Relaxed structures from a DFT study of As on Ga's site in Ga2O3 (C2/m)

They can include metastable forms and reference structures, such as a clean host or a free molecule. Learned potentials proposed many of the starting structures, and made any amorphous part.

A periodic cell (AsGa67O102, charge +2), relaxed in HSE06:
170
Lattice="-3.3664 -4.563 -11.2802 -1.3865 -12.168 5.6401 -10.8923 6.084 -5.6401" pbc="T T T"
Ga -13.53 1.513 -15.253
O -13.119 -4.56 -13.474
O -13.111 -1.522 -13.479
O -13.082 1.513 -13.478
Ga -10.196 -3.042 -12.929
Ga -10.205 0.002 -12.936
O -9.213 -4.569 -12.607
O -9.214 -1.519 -12.595
Ga -13.461 -6.088 -12.334
Ga -13.485 -3.039 -12.345
Ga -13.455 0.002 -12.332
O -11.538 -6.039 -11.634
O -5.444 -4.52 -11.648
O -11.549 -3.043 -11.621
O -11.538 -0.047 -11.623
O -13.584 -7.577 -10.921
O -7.455 -6.062 -10.937
O -13.646 -4.552 -10.917
O -7.55 -3.042 -10.749
Ga -11.811 -4.548 -10.26
Ga -11.812 -1.535 -10.256
Ga -11.706 -10.637 -10.234
Ga -11.691 -7.591 -10.246
Ga -5.559 -6.085 -10.239
Ga -5.492 -3.044 -10.213
Ga -11.7 1.509 -10.236
O -9.771 -7.569 -9.922
O -3.654 -6.074 -9.909
O -9.686 -4.447 -9.856
O -9.688 -1.632 -9.85
O -9.777 1.49 -9.908
Ga -8.806 -9.117 -9.636
Ga -8.731 -6.105 -9.604
As -8.778 -3.039 -9.584
Ga -8.737 0.028 -9.592
O -12.043 -12.161 -9.068
O -12.031 -9.103 -9.084
O -5.936 -7.593 -9.083
O -11.98 -6.045 -9.088
O -5.903 -4.556 -9.082
O -12.01 -3.042 -9.078
O -5.907 -1.534 -9.077
O -11.982 -0.038 -9.083
O -12.03 3.024 -9.078
O -8.316 -3.039 -7.966
O -8.343 -12.136 -7.874
O -8.351 -9.114 -7.858
O -8.351 -6.069 -7.83
O -8.35 -0.004 -7.819
Ga -5.461 -13.697 -7.3
Ga -5.474 -10.65 -7.306
Ga -11.588 -9.12 -7.305
Ga -5.477 -7.6 -7.305
Ga -11.582 -6.075 -7.294
Ga -5.446 -4.562 -7.302
Ga -11.6 -3.038 -7.283
Ga -5.439 -1.522 -7.3
Ga -11.58 -0.002 -7.291
Ga -11.585 3.042 -7.299
O -4.485 -12.172 -7.01
O -10.603 -10.645 -7.01
O -4.494 -9.124 -7.019
O -10.599 -7.597 -7.013
O -4.473 -6.087 -7.015
O -10.577 -4.547 -7.036
O -4.45 -3.044 -7.018
O -10.575 -1.531 -7.034
O -10.597 1.519 -7.004
O -10.608 4.57 -6.998
Ga -8.682 -13.624 -6.754
Ga -8.692 -10.624 -6.702
Ga -8.693 -7.619 -6.682
Ga -2.531 -3.043 -6.692
Ga -8.689 1.551 -6.669
Ga -8.71 -4.623 -6.6
Ga -8.708 -1.45 -6.592
O -6.838 -13.735 -6.007
O -6.816 -10.662 -6.004
O -12.925 -9.142 -6.001
O -6.816 -7.599 -6.002
O -12.928 -6.075 -6.004
O -6.819 -4.541 -6.03
O -6.81 -1.534 -6.022
O -6.799 1.515 -5.988
O -8.849 -12.192 -5.287
O -8.862 -9.132 -5.279
O -2.753 -7.621 -5.278
O -8.862 -6.088 -5.26
O -2.697 -4.588 -5.276
O -8.862 -3.036 -5.332
O -2.696 -1.529 -5.287
O -8.848 3.045 -5.267
O -8.855 0.012 -5.247
Ga -6.959 -12.173 -4.593
Ga -6.986 -9.135 -4.585
Ga -13.097 -7.612 -4.589
Ga -6.966 -6.098 -4.578
Ga -6.941 -3.043 -4.604
Ga -6.947 0.016 -4.575
Ga -6.955 3.052 -4.585
O -5.001 -15.21 -4.266
O -5.056 -12.186 -4.273
O -5.082 -9.136 -4.272
O -11.188 -7.61 -4.268
O -5.061 -6.082 -4.282
O -11.179 -4.561 -4.283
O -5.037 -3.054 -4.291
O -11.182 -1.521 -4.286
O -11.195 1.53 -4.265
O -5.037 -0.006 -4.25
Ga -4.026 -13.681 -3.977
Ga -4.1 -10.651 -3.973
Ga -10.204 -9.128 -3.975
Ga -4.105 -7.615 -3.979
Ga -10.212 -6.088 -3.96
Ga -4.052 -4.576 -3.993
Ga -10.199 -3.04 -3.986
Ga -4.05 -1.537 -4.012
Ga -10.221 0.008 -3.964
Ga -10.2 3.046 -3.978
O -7.307 -4.556 -3.453
O -7.323 -10.666 -3.429
O -7.312 -7.612 -3.43
O -7.291 -1.522 -3.445
O -7.284 1.528 -3.417
O -3.572 -13.684 -2.205
O -3.597 -10.65 -2.211
O -9.742 -9.12 -2.201
O -3.596 -7.619 -2.221
O -9.735 -6.079 -2.197
O -3.583 -4.585 -2.222
O -9.731 -3.032 -2.214
O -3.581 -1.561 -2.236
O -3.652 1.517 -2.159
Ga -6.845 -10.653 -1.653
Ga -6.844 -7.609 -1.656
Ga -6.837 -4.565 -1.675
Ga -6.837 -1.526 -1.667
O -5.847 -12.17 -1.363
O -5.857 -9.132 -1.368
O -5.849 -6.087 -1.389
O -11.986 -4.558 -1.362
O -5.844 -3.044 -1.386
Ga -3.943 -9.131 -1.05
Ga -3.932 -6.1 -1.062
Ga -3.928 -3.079 -1.066
Ga -3.924 -0.075 -1.116
Ga -3.928 -12.168 -1.046
Ga -10.073 -7.596 -1.039
Ga -10.064 -4.555 -1.047
O -2.047 -9.128 -0.364
O -8.181 -7.606 -0.355
O -2.04 -6.092 -0.373
O -8.175 -4.541 -0.371
O -2.045 -3.032 -0.368
O -4.097 -7.606 0.346
O -4.095 -4.561 0.348
O -4.098 -10.651 0.371
O -10.22 -6.076 0.365
Ga -2.209 -10.651 1.049
Ga -2.213 -7.606 1.046
Ga -2.213 -4.561 1.044
O -6.426 -9.124 1.395
O -6.43 -6.069 1.356
Ga -5.446 -7.59 1.628
Ga -5.44 -10.647 1.666
O -2.548 -12.17 2.211
O -2.556 -9.13 2.206
O -2.549 -6.084 2.195
Ga -2.082 -12.161 3.985

A periodic cell (AsGa67O102), relaxed in HSE06:
170
Lattice="-3.3664 -4.563 -11.2802 -1.3865 -12.168 5.6401 -10.8923 6.084 -5.6401" pbc="T T T"
Ga -13.553 1.516 -15.254
O -13.091 -4.566 -13.498
O -13.095 -1.523 -13.486
O -13.079 1.525 -13.482
Ga -10.202 -3.049 -12.941
Ga -10.207 -0.012 -12.943
O -9.211 -4.566 -12.646
O -9.218 -1.528 -12.647
Ga -13.441 -6.085 -12.345
Ga -13.436 -3.047 -12.335
Ga -13.428 0 -12.326
O -11.553 -6.087 -11.664
O -5.409 -4.566 -11.64
O -11.551 -3.046 -11.649
O -11.549 -0.008 -11.642
O -13.61 -7.615 -10.935
O -7.459 -6.087 -10.921
O -13.611 -4.561 -10.934
O -7.466 -3.056 -10.909
O -13.605 -1.522 -10.922
Ga -11.725 -10.666 -10.26
Ga -11.737 -7.609 -10.257
Ga -11.73 -4.551 -10.26
Ga -5.568 -6.088 -10.223
Ga -5.568 -3.049 -10.232
Ga -11.722 -1.52 -10.231
Ga -11.724 1.515 -10.223
O -9.824 -7.607 -9.941
O -3.654 -6.086 -9.907
O -9.815 -4.559 -9.916
O -9.808 -1.53 -9.903
O -9.828 1.499 -9.895
Ga -8.839 -9.13 -9.686
Ga -8.84 -6.083 -9.69
Ga -8.814 -3.046 -9.615
Ga -8.819 -0.009 -9.616
O -12.053 -12.176 -9.078
O -12.094 -9.15 -9.123
O -5.907 -7.602 -9.055
O -12.098 -6.067 -9.124
O -5.915 -4.569 -9.074
O -12.063 -3.041 -9.08
O -5.9 -1.533 -9.071
O -12.071 -0.005 -9.07
O -12.033 3.051 -9.075
O -8.413 -9.084 -7.877
O -8.414 -6.126 -7.881
O -8.373 -12.158 -7.829
O -8.372 -3.052 -7.836
O -8.352 0.001 -7.844
Ga -5.455 -13.69 -7.3
Ga -5.445 -10.653 -7.303
Ga -11.675 -9.168 -7.348
Ga -5.409 -7.603 -7.28
Ga -11.676 -6.044 -7.349
Ga -5.439 -4.557 -7.303
Ga -11.602 -3.032 -7.305
Ga -5.446 -1.522 -7.298
Ga -11.601 0.001 -7.298
Ga -11.593 3.039 -7.295
O -10.717 -7.605 -7.201
O -4.457 -12.175 -7.026
O -10.623 -10.642 -7.022
O -4.442 -9.141 -7.028
O -4.435 -6.067 -7.024
O -10.625 -4.567 -7.028
O -4.45 -3.038 -7.017
O -10.61 -1.517 -7.013
O -10.61 1.517 -7.005
O -10.609 4.561 -7.016
As -8.799 -7.605 -6.783
Ga -8.689 -13.699 -6.673
Ga -2.551 -3.041 -6.678
Ga -8.691 -1.51 -6.683
Ga -8.692 1.519 -6.678
Ga -8.713 -10.691 -6.615
Ga -8.714 -4.519 -6.622
O -6.793 -13.699 -6
O -6.788 -10.67 -6.022
O -12.944 -9.13 -5.998
O -12.947 -6.076 -6.002
O -6.788 -4.541 -6.029
O -6.791 -1.513 -6.009
O -6.791 1.521 -6.001
O -6.684 -7.604 -5.945
O -8.853 -12.226 -5.262
O -2.708 -4.56 -5.273
O -8.854 -2.983 -5.273
O -2.698 -1.518 -5.274
O -8.85 0.011 -5.278
O -8.85 3.037 -5.27
O -8.83 -9.394 -5.153
O -8.832 -5.814 -5.159
Ga -6.943 -12.179 -4.586
Ga -6.958 -9.135 -4.59
Ga -13.078 -7.604 -4.598
Ga -6.961 -6.078 -4.596
Ga -6.942 -3.032 -4.599
Ga -6.952 0.004 -4.598
Ga -6.959 3.037 -4.593
O -5.039 -15.22 -4.264
O -5.026 -12.184 -4.277
O -5.037 -9.137 -4.256
O -11.135 -7.606 -4.339
O -5.039 -6.077 -4.258
O -11.217 -4.539 -4.263
O -5.025 -3.027 -4.281
O -11.197 -1.51 -4.271
O -5.038 0.006 -4.262
O -11.187 1.524 -4.269
Ga -4.046 -13.702 -3.979
Ga -4.051 -10.656 -3.979
Ga -10.206 -9.157 -3.961
Ga -4.063 -7.607 -3.988
Ga -10.209 -6.052 -3.968
Ga -4.059 -4.558 -3.98
Ga -10.207 -3.032 -3.987
Ga -4.042 -1.51 -3.981
Ga -10.197 0.004 -3.987
Ga -10.194 3.04 -3.977
O -7.228 -10.678 -3.418
O -7.324 -7.605 -3.435
O -7.226 -4.532 -3.431
O -7.283 -1.513 -3.443
O -7.291 1.518 -3.435
O -3.579 -13.693 -2.204
O -3.593 -10.654 -2.2
O -9.759 -9.129 -2.188
O -3.6 -7.605 -2.209
O -9.76 -6.088 -2.196
O -3.591 -4.558 -2.206
O -9.737 -3.046 -2.217
O -3.583 -1.514 -2.206
O -3.593 1.523 -2.2
Ga -6.842 -7.602 -1.667
Ga -6.822 -4.553 -1.658
Ga -6.836 -1.521 -1.671
Ga -6.819 -10.652 -1.644
O -5.84 -12.178 -1.351
O -5.849 -9.119 -1.36
O -5.849 -6.084 -1.361
O -11.996 -4.563 -1.372
O -5.836 -3.03 -1.359
Ga -3.937 -9.123 -1.05
Ga -3.933 -6.086 -1.056
Ga -10.08 -4.564 -1.056
Ga -3.922 -3.037 -1.058
Ga -3.938 -12.173 -1.039
Ga -10.085 -7.608 -1.041
Ga -3.929 0.001 -1.046
O -2.053 -9.116 -0.366
O -8.186 -7.609 -0.367
O -2.052 -6.078 -0.361
O -8.184 -4.567 -0.382
O -2.044 -3.04 -0.356
O -4.1 -10.642 0.369
O -4.103 -7.597 0.368
O -10.246 -6.098 0.355
O -4.097 -4.555 0.357
Ga -2.218 -7.596 1.048
Ga -2.222 -10.634 1.053
Ga -2.208 -4.557 1.057
O -6.431 -9.122 1.379
O -6.445 -6.092 1.369
Ga -5.442 -10.64 1.666
Ga -5.442 -7.603 1.669
O -2.527 -12.173 2.202
O -2.568 -9.114 2.21
O -2.561 -6.075 2.207
Ga -2.087 -12.169 3.983

A periodic cell (AsGa67O102, charge +2), relaxed in DD-r2SCAN (26.5% exact exchange):
170
Lattice="-3.3153 -4.5262 -11.2031 -1.3831 -12.0698 5.6015 -10.7797 6.0349 -5.6015" pbc="T T T"
Ga -13.404 -1.504 -15.151
Ga -13.369 1.501 -15.145
O -12.959 -4.523 -13.381
O -12.951 -1.51 -13.385
O -12.924 1.5 -13.383
Ga -10.083 -3.018 -12.843
Ga -10.09 0.002 -12.847
O -9.102 -4.531 -12.522
O -9.103 -1.508 -12.511
Ga -13.329 -3.014 -12.256
Ga -13.307 -6.037 -12.246
Ga -13.3 0.001 -12.244
O -5.37 -4.483 -11.562
O -11.402 -5.99 -11.549
O -11.413 -3.019 -11.536
O -11.403 -0.046 -11.538
O -7.368 -6.013 -10.863
O -13.437 -7.516 -10.847
O -13.495 -4.516 -10.843
O -7.465 -3.017 -10.678
Ga -11.578 -10.552 -10.163
Ga -11.564 -7.531 -10.173
Ga -5.489 -6.035 -10.167
Ga -11.673 -4.513 -10.187
Ga -11.674 -1.52 -10.182
Ga -11.572 1.5 -10.163
Ga -5.425 -3.019 -10.142
O -9.663 -7.511 -9.85
O -3.603 -6.024 -9.836
O -9.583 -4.413 -9.789
O -9.584 -1.617 -9.783
O -9.67 1.482 -9.837
Ga -8.699 -9.045 -9.567
Ga -8.629 -6.059 -9.538
As -8.682 -3.015 -9.52
Ga -8.635 0.031 -9.527
O -11.92 -12.064 -9.004
O -11.909 -9.032 -9.018
O -5.872 -7.531 -9.018
O -11.856 -5.998 -9.023
O -5.84 -4.518 -9.017
O -11.882 -3.017 -9.014
O -5.844 -1.522 -9.012
O -11.858 -0.035 -9.018
O -11.908 3.002 -9.012
O -8.224 -3.014 -7.913
O -8.242 -12.039 -7.818
O -8.249 -9.04 -7.803
O -8.253 -6.019 -7.777
O -8.252 -0.005 -7.766
Ga -5.412 -10.564 -7.253
Ga -11.469 -9.047 -7.252
Ga -5.414 -7.539 -7.254
Ga -5.399 -13.585 -7.246
Ga -11.465 -6.027 -7.241
Ga -5.382 -4.525 -7.25
Ga -11.483 -3.014 -7.231
Ga -5.376 -1.51 -7.248
Ga -11.462 -0.002 -7.239
Ga -11.466 3.019 -7.247
O -4.425 -12.073 -6.961
O -10.487 -10.56 -6.964
O -4.433 -9.051 -6.971
O -10.483 -7.536 -6.965
O -4.413 -6.038 -6.968
O -10.463 -4.51 -6.989
O -4.39 -3.02 -6.971
O -10.461 -1.519 -6.987
O -10.482 1.508 -6.956
O -10.491 4.534 -6.95
Ga -8.586 -13.515 -6.704
Ga -8.595 -10.539 -6.654
Ga -8.597 -7.556 -6.634
Ga -8.613 -4.583 -6.556
Ga -2.491 -3.018 -6.643
Ga -8.592 1.537 -6.622
Ga -8.612 -1.441 -6.549
O -6.759 -13.625 -5.96
O -6.737 -10.576 -5.957
O -12.789 -9.067 -5.954
O -6.737 -7.537 -5.956
O -12.791 -6.026 -5.956
O -6.741 -4.504 -5.986
O -6.732 -1.522 -5.978
O -6.721 1.502 -5.945
O -8.759 -12.094 -5.253
O -8.769 -3.011 -5.297
O -2.662 -1.516 -5.252
O -8.77 -9.059 -5.245
O -2.715 -7.559 -5.243
O -8.769 -6.039 -5.227
O -2.662 -4.55 -5.241
O -8.763 0.012 -5.215
O -8.756 3.021 -5.233
Ga -6.886 -12.075 -4.561
Ga -6.911 -9.061 -4.553
Ga -12.966 -7.549 -4.555
Ga -6.869 -3.019 -4.572
Ga -6.882 3.027 -4.554
Ga -6.892 -6.048 -4.547
Ga -6.875 0.015 -4.545
O -4.983 -3.03 -4.258
O -11.069 -1.508 -4.251
O -4.947 -15.087 -4.23
O -5.001 -12.088 -4.239
O -5.025 -9.062 -4.238
O -11.075 -7.546 -4.233
O -5.006 -6.033 -4.249
O -11.066 -4.523 -4.248
O -4.983 -0.007 -4.218
O -11.082 1.519 -4.231
Ga -4.05 -7.553 -3.951
Ga -4 -4.539 -3.963
Ga -10.087 -3.014 -3.956
Ga -3.999 -1.524 -3.981
Ga -3.974 -13.571 -3.947
Ga -4.046 -10.565 -3.944
Ga -10.094 -9.052 -3.946
Ga -10.101 -6.038 -3.931
Ga -10.109 0.009 -3.935
O -7.255 -10.58 -3.404
O -7.243 -7.551 -3.405
O -7.239 -4.519 -3.427
O -7.223 -1.51 -3.421
O -7.216 1.515 -3.394
O -3.524 -13.573 -2.188
O -3.548 -10.563 -2.194
O -9.637 -9.047 -2.185
O -3.546 -7.558 -2.204
O -9.629 -6.029 -2.18
O -3.535 -4.548 -2.205
O -9.624 -3.007 -2.197
O -3.535 -1.547 -2.218
O -3.606 1.505 -2.143
Ga -6.773 -4.529 -1.662
Ga -6.774 -1.514 -1.656
Ga -6.78 -10.566 -1.642
Ga -6.779 -7.547 -1.644
O -5.785 -12.071 -1.356
O -5.794 -9.058 -1.36
O -5.787 -6.038 -1.38
O -11.866 -4.52 -1.352
O -5.782 -3.019 -1.379
Ga -3.889 -6.05 -1.052
Ga -3.886 -3.053 -1.057
Ga -3.883 -0.073 -1.105
Ga -3.885 -12.069 -1.036
Ga -3.9 -9.057 -1.04
Ga -9.972 -7.535 -1.03
Ga -9.964 -4.518 -1.037
O -2.023 -9.054 -0.354
O -2.016 -6.042 -0.363
O -8.092 -4.505 -0.362
O -2.022 -3.007 -0.359
O -8.099 -7.545 -0.348
O -4.059 -7.545 0.343
O -4.058 -4.524 0.344
O -4.061 -10.564 0.367
O -10.125 -6.027 0.361
Ga -2.189 -10.564 1.045
Ga -2.194 -7.544 1.042
Ga -2.194 -4.524 1.039
O -6.369 -9.052 1.389
O -6.372 -6.021 1.351
Ga -5.391 -7.531 1.619
Ga -5.385 -10.562 1.658
O -2.534 -12.07 2.2
O -2.542 -9.056 2.196
O -2.535 -6.034 2.184
Ga -2.072 -12.062 3.962

A periodic cell (AsGa67O102), relaxed in DD-r2SCAN (26.5% exact exchange):
170
Lattice="-3.3153 -4.5262 -11.2031 -1.3831 -12.0698 5.6015 -10.7797 6.0349 -5.6015" pbc="T T T"
Ga -13.394 1.503 -15.147
O -12.935 -4.529 -13.406
O -12.938 -1.51 -13.394
O -12.921 1.514 -13.389
Ga -10.09 -3.025 -12.853
Ga -10.095 -0.014 -12.855
O -9.101 -4.53 -12.56
O -9.108 -1.517 -12.563
Ga -13.291 -6.036 -12.26
Ga -13.287 -3.022 -12.25
Ga -13.278 0.001 -12.241
O -11.422 -6.037 -11.581
O -5.337 -4.529 -11.555
O -11.42 -3.021 -11.565
O -11.418 -0.008 -11.558
O -13.467 -7.554 -10.866
O -13.468 -4.524 -10.864
O -13.462 -1.51 -10.851
O -7.373 -6.037 -10.847
O -7.381 -3.033 -10.837
Ga -11.599 -10.581 -10.192
Ga -11.614 -7.548 -10.19
Ga -5.5 -6.039 -10.151
Ga -11.604 -4.513 -10.192
Ga -5.5 -3.025 -10.162
Ga -11.597 -1.507 -10.16
Ga -11.6 1.503 -10.151
O -9.72 -7.545 -9.876
O -3.606 -6.036 -9.834
O -9.709 -4.521 -9.844
O -9.702 -1.516 -9.831
O -9.725 1.486 -9.821
Ga -8.739 -9.056 -9.622
Ga -8.741 -6.034 -9.626
Ga -8.715 -0.007 -9.55
Ga -8.711 -3.02 -9.549
O -11.976 -9.077 -9.063
O -11.98 -6.017 -9.064
O -11.932 -12.077 -9.015
O -5.847 -7.54 -8.989
O -5.856 -4.533 -9.01
O -11.942 -3.017 -9.017
O -5.837 -1.522 -9.009
O -11.952 -0.005 -9.006
O -11.912 3.028 -9.011
O -8.276 -12.058 -7.775
O -8.334 -8.996 -7.82
O -8.336 -6.091 -7.824
O -8.275 -3.028 -7.783
O -8.253 0.002 -7.791
Ga -5.397 -13.579 -7.25
Ga -5.384 -10.567 -7.253
Ga -11.564 -9.1 -7.301
Ga -11.565 -5.989 -7.303
Ga -5.378 -4.519 -7.254
Ga -11.486 -3.005 -7.255
O -10.605 -7.544 -7.179
Ga -5.351 -7.541 -7.226
Ga -5.387 -1.509 -7.249
Ga -11.486 0.002 -7.248
Ga -11.477 3.015 -7.244
O -4.4 -12.077 -6.983
O -10.511 -10.557 -6.976
O -4.385 -9.067 -6.984
O -4.378 -6.017 -6.98
O -10.514 -4.53 -6.982
O -4.393 -3.012 -6.973
O -10.496 -1.503 -6.967
O -10.498 1.506 -6.958
O -10.497 4.524 -6.97
As -8.736 -7.543 -6.747
Ga -8.594 -13.589 -6.627
Ga -8.62 -10.608 -6.565
Ga -8.621 -4.478 -6.572
Ga -2.515 -3.016 -6.63
Ga -8.596 -1.496 -6.637
Ga -8.598 1.507 -6.631
O -6.717 -13.589 -5.955
O -6.711 -10.586 -5.98
O -12.808 -9.054 -5.953
O -12.81 -6.029 -5.957
O -6.711 -4.501 -5.988
O -6.715 -1.499 -5.964
O -6.714 1.51 -5.956
O -6.595 -7.543 -5.888
O -8.763 -12.134 -5.229
O -2.676 -4.521 -5.239
O -8.764 -2.951 -5.24
O -2.665 -1.505 -5.241
O -8.76 0.013 -5.246
O -8.762 3.013 -5.237
O -8.74 -9.347 -5.107
O -8.742 -5.737 -5.113
Ga -6.871 -12.081 -4.555
Ga -6.889 -9.059 -4.562
Ga -12.947 -7.542 -4.566
Ga -6.892 -6.032 -4.568
Ga -6.87 -3.007 -4.568
Ga -6.88 0.005 -4.567
Ga -6.887 3.013 -4.562
O -11.022 -7.544 -4.315
O -4.971 -3 -4.25
O -4.987 -15.098 -4.23
O -4.972 -12.087 -4.246
O -4.985 -9.065 -4.22
O -4.987 -6.027 -4.222
O -11.11 -4.5 -4.227
O -11.088 -1.497 -4.238
O -4.985 0.006 -4.23
O -11.078 1.512 -4.236
Ga -3.996 -13.593 -3.951
Ga -4.002 -10.571 -3.951
Ga -4.016 -7.545 -3.961
Ga -4.011 -4.52 -3.951
Ga -10.099 -3.006 -3.96
Ga -3.991 -1.497 -3.953
Ga -10.09 0.004 -3.959
Ga -10.1 -9.083 -3.932
Ga -10.103 -6.001 -3.939
Ga -10.087 3.016 -3.948
O -7.153 -10.594 -3.393
O -7.264 -7.543 -3.409
O -7.151 -4.493 -3.406
O -7.216 -1.499 -3.419
O -7.225 1.506 -3.411
O -3.532 -13.582 -2.189
O -3.545 -10.569 -2.185
O -9.658 -9.055 -2.172
O -3.554 -7.544 -2.194
O -9.659 -6.039 -2.181
O -3.546 -4.52 -2.19
O -9.633 -3.021 -2.203
O -3.537 -1.501 -2.19
O -3.547 1.51 -2.185
Ga -6.78 -7.541 -1.657
Ga -6.774 -1.509 -1.661
Ga -6.756 -10.565 -1.632
Ga -6.758 -4.516 -1.647
O -5.789 -9.044 -1.35
O -5.79 -6.035 -1.351
O -11.879 -4.526 -1.364
O -5.776 -3.004 -1.351
O -5.779 -12.08 -1.342
Ga -3.898 -12.075 -1.03
Ga -3.897 -9.049 -1.043
Ga -9.988 -7.547 -1.033
Ga -3.893 -6.038 -1.049
Ga -9.983 -4.527 -1.049
Ga -3.882 -3.012 -1.049
Ga -3.889 0.002 -1.038
O -2.031 -9.042 -0.359
O -8.107 -7.548 -0.36
O -2.031 -6.028 -0.354
O -8.104 -4.532 -0.376
O -2.023 -3.015 -0.347
O -10.154 -6.05 0.349
O -4.065 -10.556 0.364
O -4.068 -7.535 0.362
O -4.063 -4.517 0.354
Ga -2.206 -10.546 1.048
Ga -2.202 -7.534 1.041
Ga -2.193 -4.519 1.051
O -6.376 -9.048 1.374
O -6.39 -6.043 1.365
Ga -5.389 -10.553 1.655
Ga -5.389 -7.542 1.659
O -2.515 -12.075 2.188
O -2.56 -9.038 2.196
O -2.554 -6.024 2.194
Ga -2.081 -12.07 3.956

A periodic cell (AsGa67O102, charge +2), relaxed in r2SCAN:
170
Lattice="-3.3555 -4.5596 -11.2827 -1.3864 -12.1589 5.6413 -10.8701 6.0794 -5.6413" pbc="T T T"
Ga -13.528 -1.515 -15.257
Ga -13.492 1.512 -15.251
O -13.068 -4.556 -13.476
O -13.06 -1.521 -13.481
O -13.032 1.512 -13.478
Ga -10.176 -3.04 -12.935
Ga -10.185 0.002 -12.941
O -9.189 -4.565 -12.613
O -9.19 -1.518 -12.601
Ga -13.426 -6.082 -12.335
Ga -13.448 -3.036 -12.345
Ga -13.42 0.001 -12.332
O -11.506 -6.036 -11.629
O -5.425 -4.517 -11.642
O -11.518 -3.041 -11.617
O -11.506 -0.045 -11.618
O -13.556 -7.573 -10.927
O -7.439 -6.059 -10.944
O -13.615 -4.55 -10.923
O -7.532 -3.039 -10.766
Ga -11.778 -4.545 -10.258
Ga -11.779 -1.532 -10.253
Ga -11.68 -10.629 -10.234
Ga -11.665 -7.586 -10.245
Ga -5.544 -6.079 -10.239
Ga -5.479 -3.041 -10.212
Ga -11.674 1.51 -10.236
O -9.75 -7.566 -9.918
O -3.644 -6.068 -9.904
O -9.674 -4.45 -9.856
O -9.675 -1.625 -9.851
O -9.757 1.492 -9.904
Ga -8.778 -9.112 -9.632
Ga -8.705 -6.105 -9.602
As -8.758 -3.037 -9.587
Ga -8.711 0.032 -9.591
O -12.033 -12.153 -9.069
O -12.021 -9.098 -9.084
O -5.938 -7.586 -9.084
O -11.969 -6.043 -9.087
O -5.905 -4.551 -9.082
O -11.999 -3.04 -9.077
O -5.909 -1.533 -9.077
O -11.971 -0.035 -9.082
O -12.021 3.024 -9.077
O -8.285 -3.037 -7.963
O -8.306 -12.128 -7.873
O -8.313 -9.108 -7.857
O -8.316 -6.064 -7.83
O -8.315 -0.005 -7.819
Ga -5.45 -13.686 -7.301
Ga -5.463 -10.642 -7.308
Ga -11.567 -9.114 -7.307
Ga -5.466 -7.595 -7.308
Ga -11.562 -6.071 -7.295
Ga -5.434 -4.559 -7.304
Ga -11.581 -3.036 -7.284
Ga -5.427 -1.52 -7.302
Ga -11.56 -0.001 -7.292
Ga -11.564 3.041 -7.301
O -4.468 -12.162 -7.014
O -10.577 -10.638 -7.015
O -4.477 -9.117 -7.023
O -10.573 -7.592 -7.017
O -4.457 -6.083 -7.02
O -10.553 -4.544 -7.042
O -4.434 -3.042 -7.023
O -10.551 -1.529 -7.04
O -10.572 1.519 -7.008
O -10.581 4.567 -7.002
Ga -8.661 -13.616 -6.753
Ga -8.671 -10.617 -6.701
Ga -8.672 -7.613 -6.681
Ga -2.52 -3.041 -6.691
Ga -8.668 1.549 -6.669
Ga -8.689 -4.618 -6.604
Ga -8.688 -1.451 -6.596
O -6.818 -13.724 -6
O -6.795 -10.653 -5.997
O -12.894 -9.133 -5.994
O -6.796 -7.594 -5.996
O -12.897 -6.071 -5.996
O -6.8 -4.538 -6.025
O -6.791 -1.533 -6.017
O -6.78 1.514 -5.984
O -8.833 -12.182 -5.294
O -8.845 -9.125 -5.284
O -2.745 -7.613 -5.283
O -8.845 -6.085 -5.265
O -2.691 -4.583 -5.281
O -8.844 -3.034 -5.336
O -2.691 -1.527 -5.291
O -8.838 0.013 -5.254
O -8.831 3.044 -5.272
Ga -6.943 -12.165 -4.593
Ga -6.97 -9.128 -4.584
Ga -13.071 -7.605 -4.587
Ga -6.951 -6.093 -4.578
Ga -6.927 -3.041 -4.603
Ga -6.934 0.015 -4.576
Ga -6.941 3.05 -4.585
O -4.99 -15.199 -4.259
O -5.044 -12.177 -4.267
O -5.069 -9.129 -4.266
O -11.166 -7.602 -4.261
O -5.049 -6.078 -4.277
O -11.157 -4.557 -4.276
O -5.027 -3.052 -4.286
O -11.16 -1.519 -4.28
O -11.173 1.53 -4.259
O -5.027 -0.007 -4.245
Ga -4.01 -13.671 -3.972
Ga -4.082 -10.643 -3.969
Ga -10.177 -9.119 -3.971
Ga -4.087 -7.609 -3.976
Ga -10.185 -6.083 -3.956
Ga -4.036 -4.572 -3.989
Ga -10.171 -3.037 -3.982
Ga -4.035 -1.535 -4.007
Ga -10.193 0.009 -3.96
O -7.308 -4.553 -3.452
O -7.324 -10.658 -3.429
O -7.312 -7.607 -3.43
O -7.292 -1.521 -3.445
O -7.286 1.526 -3.418
O -3.545 -13.673 -2.203
O -3.569 -10.641 -2.209
O -9.704 -9.113 -2.2
O -3.568 -7.613 -2.219
O -9.696 -6.074 -2.195
O -3.556 -4.581 -2.22
O -9.692 -3.029 -2.212
O -3.555 -1.558 -2.234
O -3.626 1.516 -2.159
Ga -6.835 -10.644 -1.656
Ga -6.834 -7.603 -1.658
Ga -6.827 -4.562 -1.676
Ga -6.828 -1.525 -1.669
O -5.832 -12.16 -1.367
O -5.841 -9.125 -1.372
O -5.834 -6.083 -1.392
O -11.959 -4.554 -1.364
O -5.829 -3.042 -1.39
Ga -3.921 -6.094 -1.06
Ga -3.917 -3.075 -1.065
Ga -3.915 -0.072 -1.115
Ga -3.917 -12.158 -1.045
Ga -3.932 -9.124 -1.049
Ga -10.051 -7.59 -1.038
Ga -10.042 -4.551 -1.045
O -2.039 -9.121 -0.354
O -2.032 -6.086 -0.363
O -8.154 -4.539 -0.362
O -2.037 -3.03 -0.36
O -8.161 -7.6 -0.348
O -4.091 -7.601 0.343
O -4.089 -4.558 0.344
O -4.092 -10.643 0.367
O -10.204 -6.071 0.361
Ga -2.209 -4.557 1.047
Ga -2.205 -10.642 1.053
Ga -2.209 -7.6 1.05
O -6.416 -9.118 1.402
O -6.419 -6.065 1.364
Ga -5.43 -7.586 1.634
Ga -5.425 -10.639 1.67
O -2.56 -12.159 2.215
O -2.569 -9.123 2.21
O -2.561 -6.079 2.198
Ga -2.082 -12.151 3.986
